Relaxed structures: Cu3Sn with Zn on 2 of 10 Sn sites

The cell and atoms relaxed within their starting symmetry. The learned potential PET-MAD chose the sites of any additives.

The crystal (Cu30Sn8Zn2), relaxed in r2SCAN:
{"group": "Amm2", "cell": {"a": 4.264, "b": 5.371, "c": 47.56}, "sites": [["Cu", "2a", 0, 0, 0.5738], ["Cu", "2a", 0, 0, 0.6658], ["Cu", "2a", 0, 0, 0.7671], ["Cu", "2a", 0, 0, 0.8699], ["Cu", "2a", 0, 0, 0.9721], ["Cu", "2b", 0.5, 0, 0.0331], ["Cu", "2b", 0.5, 0, 0.1339], ["Cu", "2b", 0.5, 0, 0.2256], ["Cu", "2b", 0.5, 0, 0.3276], ["Cu", "2b", 0.5, 0, 0.4309], ["Cu", "4d", 0, 0.2391, 0.0184], ["Cu", "4d", 0, 0.2443, 0.2111], ["Cu", "4d", 0, 0.245, 0.4157], ["Cu", "4d", 0, 0.2462, 0.62], ["Cu", "4d", 0, 0.2476, 0.3133], ["Cu", "4e", 0.5, 0.2393, 0.9866], ["Cu", "4e", 0.5, 0.2427, 0.5888], ["Cu", "4e", 0.5, 0.2455, 0.7818], ["Cu", "4e", 0.5, 0.2467, 0.1798], ["Cu", "4e", 0.5, 0.2477, 0.8845], ["Sn", "2a", 0, 0, 0.0702], ["Sn", "2a", 0, 0, 0.2625], ["Sn", "2a", 0, 0, 0.3643], ["Sn", "2a", 0, 0, 0.4671], ["Sn", "2b", 0.5, 0, 0.5372], ["Sn", "2b", 0.5, 0, 0.7302], ["Sn", "2b", 0.5, 0, 0.8333], ["Sn", "2b", 0.5, 0, 0.9351], ["Zn", "2a", 0, 0, 0.1652], ["Zn", "2b", 0.5, 0, 0.6349]]}
